Relaxed structures from a DFT study of the gas-phase abstraction Ga(C2H5)3 + OH → Ga(CH3CH)(C2H5)2 + H2O

They can include metastable forms and fragments. Learned potentials proposed many of the starting structures.

The reactants' complex (6 C, 1 Ga, 16 H and 1 O atoms, doublet), relaxed in ωB97X-D3(BJ):
24
pbc="F F F"
Ga -0.459 -0.449 0.9
C 0.608 -2.084 0.57
H 1.57 -1.989 1.103
H 0.081 -2.921 1.062
C 0.842 -2.409 -0.909
H 1.369 -1.592 -1.431
H 1.446 -3.322 -1.049
H -0.109 -2.565 -1.445
C -1.838 0.382 -0.24
H -2.105 1.352 0.211
H -2.74 -0.249 -0.133
C -1.491 0.543 -1.724
H -2.324 0.979 -2.301
H -1.242 -0.422 -2.193
H -0.621 1.203 -1.873
C 1.38 1.179 0.346
H 1.499 0.848 -0.692
H 2.049 0.714 1.079
C 0.791 2.513 0.648
H 0.023 2.8 -0.085
H 0.347 2.529 1.656
H 1.579 3.293 0.624
O -0.593 0.094 2.634
H -0.063 -0.426 3.244
